Relaxed structures: I4/m Ta4N5(100) on Fm-3m Cu(100)

3 cells of Ta4N5(100) on 14 of Cu(100), with [011] along [01-2]; the film is strained by +3.4% and −1.5% in the plane and −0.5% along its normal. The learned potential PET-MAD placed the film on the substrate, for up to three pairs of terminations. DFT then relaxed up to 6 Å on each side of the interface, with the rest of the substrate held and the rest of the film rigid, and the same atoms of each slab alone.

The interface (98 Cu, 60 N and 48 Ta atoms), relaxed in r2SCAN+rVV10:
206
Lattice="2.5239 7.5718 0 -10.0957 5.0479 0 0 0 38.4" pbc="T T F"
Cu -2.524 2.523 6.617
Cu 0 2.523 6.617
Cu -7.572 5.047 6.617
Cu -5.048 5.047 6.617
Cu -2.524 5.047 6.617
Cu 0 5.047 6.617
Cu -7.572 7.57 6.617
Cu -5.048 7.57 6.617
Cu -2.524 7.57 6.617
Cu 0 7.57 6.617
Cu 2.524 7.571 6.617
Cu -7.572 10.095 6.617
Cu -5.048 10.094 6.617
Cu -2.524 10.094 6.617
Cu -1.263 1.261 8.335
Cu -6.31 3.784 8.335
Cu -3.787 3.784 8.335
Cu -1.263 3.784 8.335
Cu 1.261 3.784 8.335
Cu -8.834 6.308 8.335
Cu -6.31 6.308 8.335
Cu -3.787 6.308 8.335
Cu -1.263 6.308 8.335
Cu 1.261 6.308 8.335
Cu -6.31 8.832 8.335
Cu -3.787 8.832 8.335
Cu -1.263 8.832 8.335
Cu -6.31 11.356 8.335
Cu 0.001 0.001 10.113
Cu -5.047 2.525 10.113
Cu -2.523 2.525 10.113
Cu 0.001 2.525 10.113
Cu -7.571 5.049 10.113
Cu -5.047 5.049 10.113
Cu -2.523 5.049 10.113
Cu 0.001 5.049 10.113
Cu -7.571 7.573 10.113
Cu -5.047 7.573 10.113
Cu -2.523 7.573 10.113
Cu 0.001 7.573 10.113
Cu -7.571 10.097 10.113
Cu -5.047 10.097 10.113
Cu -1.262 1.262 11.866
Cu -6.31 3.786 11.866
Cu -3.786 3.786 11.866
Cu -1.262 3.786 11.866
Cu 1.262 3.786 11.866
Cu -8.834 6.31 11.866
Cu -6.31 6.31 11.866
Cu -3.786 6.31 11.866
Cu -1.262 6.31 11.866
Cu 1.262 6.31 11.866
Cu -6.31 8.834 11.866
Cu -3.786 8.834 11.866
Cu -1.262 8.834 11.866
Cu -6.31 11.358 11.866
Cu -2.516 2.5 13.613
Cu -2.523 5.044 13.636
Cu -10.059 5.075 13.647
Cu -7.578 7.582 13.622
Cu -2.534 7.599 13.604
Cu 0.007 7.583 13.633
Cu -2.539 10.083 13.64
Cu 0.013 2.516 13.653
Cu -7.598 5.04 13.682
Cu -5.067 5.045 13.679
Cu 0.011 5.062 13.684
Cu -5.061 7.589 13.658
Cu -7.559 10.126 13.681
Cu -5.073 10.083 13.655
Cu -6.38 3.692 15.395
Cu -3.741 3.698 15.375
Cu -1.28 3.715 15.38
Cu -6.384 6.388 15.405
Cu -3.759 6.372 15.373
Cu -1.347 6.416 15.376
Cu 1.315 6.457 15.39
Cu -8.789 8.784 15.414
Cu -1.253 8.826 15.424
Cu -1.238 1.277 15.47
Cu -8.848 6.341 15.525
Cu -6.309 8.847 15.47
Cu -3.761 8.777 15.493
Cu -6.314 11.396 15.594
Cu -5.051 5.02 16.772
Cu -0.035 5.133 16.75
Cu -2.539 5.006 17.133
Cu -2.451 2.437 17.202
Cu -5.029 9.89 17.221
Cu -2.467 10.06 17.244
Cu -7.701 10.155 17.196
Cu -7.496 5.138 17.274
Cu -0.124 7.607 17.347
Cu -7.552 7.664 17.305
Cu 0.002 0.323 17.411
Cu -5.048 7.359 17.449
Cu -2.537 7.615 17.393
Cu 0.026 2.797 17.542
N -6.806 4.42 19.037
N 1.641 6.039 18.995
N -2.594 5.221 19.065
Ta -0.51 5.582 19.147
Ta -4.692 4.735 19.181
Ta -6.334 11.435 19.201
N -4.247 2.852 19.625
N -0.009 3.647 19.629
Ta -2.092 3.22 19.793
Ta -7.987 9.11 19.777
N -5.904 9.569 19.758
Ta -3.806 9.963 19.777
Ta -1.173 8.505 20.077
Ta 0.468 1.796 20.332
Ta -5.457 7.697 20.321
N -1.591 1.156 20.402
N -7.492 7.034 20.369
N -3.257 7.914 20.407
N -9.125 4.761 21.031
N -4.92 5.638 21.047
N -0.726 6.478 21.027
Ta 1.408 6.671 21.019
Ta -6.956 4.983 21.063
Ta -2.759 5.86 21.064
N -2.296 3.931 21.722
N -8.184 9.824 21.717
N -3.947 10.652 21.735
N 0.335 2.261 22.35
N -1.324 8.962 22.288
Ta -1.849 1.994 22.43
Ta -7.68 7.904 22.402
N -5.52 8.155 22.363
Ta -3.423 8.737 22.429
N 1.234 7.547 23.047
N -7.199 5.885 23.063
N -2.99 6.716 23.075
Ta -9.254 5.328 23.19
Ta -5.066 6.165 23.193
Ta -0.845 7.025 23.188
Ta -6.661 3.835 23.658
Ta -2.464 4.674 23.657
Ta 1.729 5.504 23.657
N -4.527 4.125 23.808
N -0.335 4.964 23.799
N -6.224 10.862 23.808
Ta -4.031 2.075 24.403
Ta 0.175 2.916 24.403
Ta -5.714 8.805 24.403
N -1.97 2.676 24.482
N -7.859 8.565 24.482
N -3.652 9.406 24.482
N -9.439 6.056 25.113
N -5.232 6.898 25.113
N -1.026 7.739 25.113
N -6.811 4.391 25.745
N -2.605 5.232 25.745
N 1.602 6.074 25.745
Ta -4.751 4.993 25.824
Ta -0.545 5.834 25.824
Ta -6.434 11.723 25.824
N -4.239 2.921 26.433
N -0.033 3.763 26.433
N -5.922 9.652 26.433
Ta -2.111 3.239 26.589
Ta -8 9.128 26.589
Ta -3.793 9.97 26.589
N -1.597 1.202 27.093
Ta 0.48 1.717 27.067
N -7.487 7.091 27.093
Ta -5.409 7.606 27.067
N -3.28 7.932 27.093
Ta -1.203 8.447 27.067
Ta -7.013 5.112 27.763
Ta -2.806 5.953 27.763
Ta 1.401 6.794 27.763
N -9.143 4.817 27.883
N -4.937 5.658 27.883
N -0.73 6.5 27.883
N -2.3 3.999 28.52
N -8.19 9.888 28.52
N -3.983 10.729 28.52
Ta -1.817 2.02 29.188
N 0.32 2.299 29.228
Ta -7.706 7.909 29.188
N -5.569 8.188 29.228
Ta -3.5 8.75 29.188
N -1.363 9.03 29.228
N -7.189 5.856 29.854
N -2.982 6.697 29.854
N 1.224 7.538 29.854
Ta -6.67 3.808 30.325
Ta -2.463 4.649 30.325
Ta -9.27 5.392 30.317
Ta 1.743 5.49 30.325
Ta -5.064 6.233 30.317
Ta -0.857 7.074 30.317
N -4.553 4.286 30.821
N -0.346 5.127 30.821
N -6.235 11.017 30.821
Ta -4.094 2.225 31.076
Ta 0.113 3.066 31.076
Ta -5.776 8.956 31.076
N -2.013 2.804 31.208
N -7.902 8.693 31.208
N -3.696 9.535 31.208
N -9.568 6.373 31.858
N -5.362 7.214 31.858
N -1.155 8.056 31.858

The strained slab of I4/m Ta4N5(100) alone (60 N and 48 Ta atoms), relaxed in r2SCAN+rVV10:
108
Lattice="2.5239 7.5718 0 -10.0957 5.0479 0 0 0 25.92" pbc="T T F"
N -6.81 4.373 6.483
N -2.601 5.216 6.483
N 1.603 6.057 6.481
Ta -4.7 4.77 6.813
Ta -0.492 5.61 6.813
Ta -6.385 11.5 6.813
N -4.246 2.808 7.074
N -0.038 3.648 7.074
N -5.927 9.537 7.074
Ta -2.171 3.341 7.456
Ta -8.059 9.232 7.455
Ta -3.854 10.072 7.456
N -1.647 1.264 7.852
N -7.538 7.156 7.852
N -3.328 7.995 7.853
Ta 0.416 1.813 7.972
Ta -5.473 7.699 7.972
Ta -1.265 8.546 7.974
Ta -7.007 5.146 8.521
Ta -2.804 5.984 8.523
Ta 1.405 6.824 8.523
N -9.112 4.729 8.631
N -4.905 5.566 8.634
N -0.701 6.411 8.629
N -2.313 3.988 9.3
N -8.203 9.875 9.301
N -3.998 10.718 9.3
N 0.326 2.312 9.925
N -5.563 8.201 9.925
N -1.357 9.044 9.926
Ta -1.811 2.021 10.006
Ta -7.7 7.909 10.008
Ta -3.495 8.752 10.007
N -7.212 5.923 10.603
N -3.005 6.766 10.603
N 1.201 7.606 10.603
Ta -9.277 5.343 10.729
Ta -5.069 6.184 10.729
Ta -0.864 7.026 10.729
Ta -6.698 3.899 11.208
Ta -2.491 4.741 11.208
Ta 1.715 5.582 11.208
N -4.556 4.16 11.367
N -0.35 5.002 11.366
N -6.239 10.891 11.367
Ta -4.055 2.115 11.96
N -1.993 2.716 12.038
Ta 0.152 2.956 11.96
N -7.882 8.605 12.038
Ta -5.737 8.845 11.96
N -3.676 9.446 12.038
N -9.462 6.096 12.67
N -5.256 6.938 12.67
N -1.049 7.779 12.67
N -6.835 4.431 13.302
N -2.628 5.272 13.302
N 1.578 6.114 13.302
Ta -4.775 5.033 13.38
Ta -0.568 5.874 13.38
Ta -6.457 11.763 13.38
N -4.263 2.961 13.989
N -0.056 3.803 13.989
N -5.946 9.692 13.989
Ta -2.134 3.279 14.145
Ta -8.024 9.168 14.145
Ta -3.817 10.01 14.145
N -1.621 1.242 14.649
Ta 0.456 1.757 14.624
N -7.51 7.131 14.649
Ta -5.433 7.646 14.624
N -3.304 7.972 14.649
Ta -1.226 8.487 14.624
Ta -7.036 5.152 15.32
Ta -2.829 5.993 15.32
Ta 1.377 6.834 15.32
N -9.167 4.857 15.44
N -4.96 5.698 15.44
N -0.754 6.54 15.44
N -2.324 4.039 16.076
N -8.213 9.928 16.076
N -4.007 10.77 16.076
Ta -1.841 2.06 16.744
Ta -7.73 7.949 16.744
Ta -3.523 8.79 16.744
N 0.296 2.339 16.785
N -5.593 8.228 16.785
N -1.386 9.069 16.785
N -7.212 5.896 17.41
N -3.006 6.737 17.41
N 1.201 7.578 17.41
Ta -6.693 3.848 17.881
Ta -2.487 4.689 17.881
Ta -9.294 5.432 17.873
Ta 1.72 5.53 17.881
Ta -5.087 6.273 17.873
Ta -0.88 7.114 17.873
N -4.576 4.326 18.377
N -0.369 5.167 18.377
N -6.259 11.057 18.377
Ta -4.117 2.265 18.633
Ta 0.089 3.107 18.633
Ta -5.8 8.996 18.633
N -2.036 2.844 18.764
N -7.925 8.733 18.764
N -3.719 9.575 18.764
N -9.592 6.413 19.414
N -5.385 7.254 19.414
N -1.179 8.095 19.414

The interface (98 Cu, 60 N and 48 Ta atoms), relaxed in r2SCAN+rVV10:
206
Lattice="2.5239 7.5718 0 -10.0957 5.0479 0 0 0 38.4" pbc="T T F"
Cu -2.524 2.523 6.75
Cu 0 2.523 6.75
Cu -7.572 5.047 6.75
Cu -5.048 5.047 6.75
Cu -2.524 5.047 6.75
Cu 0 5.047 6.75
Cu -7.572 7.57 6.75
Cu -5.048 7.57 6.75
Cu -2.524 7.57 6.75
Cu 0 7.57 6.75
Cu 2.524 7.571 6.75
Cu -7.572 10.095 6.75
Cu -5.048 10.094 6.75
Cu -2.524 10.094 6.75
Cu -1.263 1.261 8.469
Cu -6.31 3.784 8.469
Cu -3.787 3.784 8.469
Cu -1.263 3.784 8.469
Cu 1.261 3.784 8.469
Cu -8.834 6.308 8.469
Cu -6.31 6.308 8.469
Cu -3.787 6.308 8.469
Cu -1.263 6.308 8.469
Cu 1.261 6.308 8.469
Cu -6.31 8.832 8.469
Cu -3.787 8.832 8.469
Cu -1.263 8.832 8.469
Cu -6.31 11.356 8.469
Cu 0.001 0.001 10.246
Cu -5.047 2.525 10.246
Cu -2.523 2.525 10.246
Cu 0.001 2.525 10.246
Cu -7.571 5.049 10.246
Cu -5.047 5.049 10.246
Cu -2.523 5.049 10.246
Cu 0.001 5.049 10.246
Cu -7.571 7.573 10.246
Cu -5.047 7.573 10.246
Cu -2.523 7.573 10.246
Cu 0.001 7.573 10.246
Cu -7.571 10.097 10.246
Cu -5.047 10.097 10.246
Cu -1.262 1.262 12
Cu -6.31 3.786 12
Cu -3.786 3.786 12
Cu -1.262 3.786 12
Cu 1.262 3.786 12
Cu -8.834 6.31 12
Cu -6.31 6.31 12
Cu -3.786 6.31 12
Cu -1.262 6.31 12
Cu 1.262 6.31 12
Cu -6.31 8.834 12
Cu -3.786 8.834 12
Cu -1.262 8.834 12
Cu -6.31 11.358 12
Cu -0.018 0.021 13.758
Cu -5.028 2.52 13.79
Cu -2.519 2.517 13.808
Cu -0.019 2.53 13.808
Cu -7.576 5.05 13.774
Cu -2.542 5.047 13.788
Cu -5.031 5.059 13.768
Cu -0.006 5.066 13.792
Cu -7.593 7.564 13.771
Cu -5.053 7.563 13.778
Cu -2.514 7.569 13.758
Cu -0.006 7.581 13.809
Cu -7.589 10.098 13.772
Cu -5.043 10.097 13.801
Cu -6.261 3.841 15.514
Cu -6.363 8.785 15.513
Cu -3.741 8.778 15.531
Cu -6.39 11.395 15.522
Cu -1.242 1.223 15.647
Cu -3.804 3.779 15.623
Cu -1.309 3.825 15.568
Cu 1.249 3.799 15.581
Cu -8.839 6.299 15.56
Cu -6.302 6.317 15.587
Cu -3.795 6.325 15.585
Cu -1.303 6.349 15.577
Cu 1.29 6.341 15.596
Cu -1.253 8.831 15.625
Cu -5.068 10.089 16.964
Cu -0.048 5.101 17.209
Cu -2.531 2.503 17.303
Cu -0.007 2.563 17.308
Cu -7.519 5.02 17.322
Cu -5.101 5.13 17.338
Cu -7.58 7.501 17.32
Cu -2.58 5.078 17.442
Cu -2.53 7.602 17.36
Cu -7.54 9.98 17.423
Cu -2.647 10.056 17.442
Cu -10.004 5.108 17.521
Cu 0.092 7.627 17.507
Cu -5.105 7.718 17.521
N -8.517 4.585 18.898
N -4.022 5.403 18.896
N -0.043 6.19 18.86
N -5.822 3.028 19.386
N -7.51 9.756 19.424
Ta -3.73 3.477 19.541
N -1.614 3.818 19.469
Ta -5.406 10.256 19.489
Ta 0.502 4.282 19.575
N -4.962 8.22 19.944
N -9.162 7.387 20.088
N -0.711 9.067 20.11
Ta -7.08 7.828 20.244
Ta -2.806 8.688 20.234
Ta -1.147 1.941 20.256
Ta -4.415 6.308 20.53
Ta -0.288 7.087 20.511
Ta -8.666 5.456 20.602
N -6.49 5.779 20.843
N -2.319 6.612 20.875
N 1.86 7.443 20.881
Ta -6.015 3.686 21.461
N -3.945 4.276 21.472
Ta -1.812 4.489 21.51
N 0.251 5.129 21.466
Ta -7.673 10.426 21.487
N -5.623 11.003 21.451
N -7.196 8.474 22.143
N -3.003 9.314 22.139
N -1.305 2.565 22.156
N -8.769 5.968 22.785
N -4.552 6.81 22.759
N -0.366 7.646 22.769
Ta -0.837 0.647 22.91
Ta -6.686 6.56 22.89
Ta -2.494 7.404 22.896
N -6.228 4.555 23.493
N -2.022 5.405 23.524
N -7.908 11.281 23.521
Ta -4.094 4.847 23.601
Ta 0.115 5.691 23.604
Ta -5.775 11.577 23.599
Ta -1.507 3.344 24.063
Ta -7.395 9.237 24.056
Ta -3.19 10.08 24.056
N -3.58 2.818 24.237
N 0.627 3.659 24.237
N -5.262 9.548 24.237
Ta -8.955 6.635 24.845
Ta -4.749 7.476 24.845
Ta -0.542 8.317 24.845
N -1.005 1.347 24.923
N -6.894 7.236 24.923
N -2.687 8.078 24.923
N -8.474 4.728 25.555
N -4.267 5.569 25.555
N -0.061 6.41 25.555
N -5.846 3.062 26.187
N -1.64 3.903 26.187
N -7.529 9.793 26.187
Ta -3.786 3.664 26.266
Ta 0.42 4.505 26.266
Ta -5.469 10.395 26.266
N -9.171 7.479 26.86
N -4.964 8.32 26.86
N -0.757 9.162 26.86
Ta -1.15 1.905 27.035
Ta -7.039 7.795 27.035
Ta -2.833 8.636 27.035
Ta -8.662 5.456 27.502
Ta -4.455 6.298 27.502
Ta -0.249 7.139 27.502
N -6.526 5.76 27.6
N -2.319 6.601 27.6
N 1.887 7.443 27.6
Ta -6.025 3.743 28.244
Ta -1.818 4.585 28.244
Ta -7.707 10.474 28.244
N -3.942 4.276 28.293
N 0.264 5.117 28.293
N -5.625 11.006 28.293
N -1.321 2.606 28.952
N -7.211 8.495 28.952
N -3.004 9.337 28.952
N -8.862 6.101 29.631
N -4.656 6.943 29.631
N -0.449 7.784 29.631
Ta -0.871 0.616 29.701
Ta -6.76 6.505 29.701
Ta -2.554 7.347 29.701
Ta -4.043 4.796 30.242
Ta 0.164 5.638 30.242
Ta -5.725 11.527 30.242
N -6.186 4.531 30.427
N -1.98 5.372 30.427
N -7.869 11.261 30.427
Ta -1.496 3.314 30.759
Ta -7.385 9.203 30.759
Ta -3.179 10.045 30.759
N -3.613 2.978 31.169
N 0.594 3.82 31.169
N -5.295 9.709 31.169
Ta -9.066 6.925 31.451
Ta -4.86 7.766 31.451
Ta -0.653 8.607 31.451
N -1.064 1.432 31.727
N -6.953 7.321 31.727
N -2.746 8.162 31.727

The strained slab of I4/m Ta4N5(100) alone (60 N and 48 Ta atoms), relaxed in r2SCAN+rVV10:
108
Lattice="2.5239 7.5718 0 -10.0957 5.0479 0 0 0 26.88" pbc="T T F"
N -8.432 4.547 7.073
N -4.226 5.388 7.072
N -0.02 6.23 7.073
N -5.867 3.008 7.59
N -1.66 3.849 7.591
N -7.549 9.738 7.59
Ta -3.804 3.626 7.741
Ta 0.403 4.467 7.741
Ta -5.486 10.356 7.741
N -9.224 7.451 8.137
N -5.018 8.292 8.137
N -0.811 9.133 8.137
Ta -1.224 2.044 8.511
Ta -7.113 7.933 8.511
Ta -2.906 8.774 8.511
Ta -8.721 5.492 8.638
Ta -4.515 6.334 8.638
Ta -0.308 7.175 8.638
N -6.594 5.863 9.038
N -2.387 6.704 9.038
N 1.819 7.546 9.038
N -4.006 4.338 9.624
N 0.201 5.179 9.623
N -5.689 11.068 9.623
Ta -6.08 3.789 9.673
Ta -1.873 4.63 9.673
Ta -7.763 10.52 9.673
N -1.374 2.639 10.342
N -7.263 8.528 10.342
N -3.057 9.37 10.342
N -8.828 6.017 10.944
N -4.622 6.858 10.944
N -0.415 7.7 10.944
Ta -0.861 0.652 11.111
Ta -6.75 6.541 11.111
Ta -2.544 7.382 11.111
N -6.296 4.623 11.742
N -2.089 5.464 11.742
N -7.979 11.354 11.742
Ta -4.158 4.909 11.768
Ta 0.049 5.75 11.768
Ta -5.841 11.639 11.768
Ta -1.576 3.434 12.229
Ta -7.465 9.323 12.229
Ta -3.258 10.165 12.23
N -3.645 2.881 12.413
N 0.562 3.723 12.413
N -5.327 9.612 12.413
Ta -9.02 6.699 13.021
Ta -4.814 7.54 13.021
Ta -0.607 8.381 13.021
N -1.07 1.411 13.1
N -6.959 7.3 13.1
N -2.752 8.141 13.1
N -8.539 4.791 13.731
N -4.332 5.633 13.731
N -0.126 6.474 13.731
N -5.911 3.126 14.363
Ta -3.851 3.728 14.442
N -1.705 3.967 14.363
Ta 0.355 4.569 14.442
N -7.594 9.857 14.363
Ta -5.534 10.458 14.442
N -9.236 7.543 15.037
N -5.029 8.384 15.037
N -0.822 9.226 15.037
Ta -1.215 1.969 15.211
Ta -7.104 7.858 15.211
Ta -2.898 8.7 15.211
Ta -8.727 5.52 15.678
Ta -4.52 6.361 15.678
Ta -0.314 7.203 15.678
N -6.591 5.824 15.776
N -2.384 6.665 15.776
N 1.822 7.506 15.776
Ta -6.09 3.807 16.42
Ta -1.883 4.648 16.42
Ta -7.772 10.538 16.42
N -4.007 4.34 16.469
N 0.199 5.181 16.469
N -5.69 11.07 16.469
N -1.386 2.67 17.128
N -7.276 8.559 17.128
N -3.069 9.4 17.128
N -8.927 6.165 17.807
N -4.721 7.007 17.807
N -0.514 7.848 17.807
Ta -0.936 0.68 17.877
Ta -6.825 6.569 17.877
Ta -2.619 7.411 17.877
Ta -4.108 4.86 18.419
Ta 0.099 5.702 18.419
Ta -5.79 11.591 18.419
N -6.251 4.595 18.603
N -2.045 5.436 18.603
N -7.934 11.325 18.603
Ta -1.561 3.378 18.935
Ta -7.45 9.267 18.935
Ta -3.244 10.108 18.935
N -3.678 3.042 19.345
N 0.529 3.884 19.345
N -5.361 9.773 19.345
Ta -9.131 6.988 19.628
Ta -4.925 7.83 19.628
Ta -0.718 8.671 19.628
N -1.129 1.496 19.903
N -7.018 7.385 19.903
N -2.811 8.226 19.903
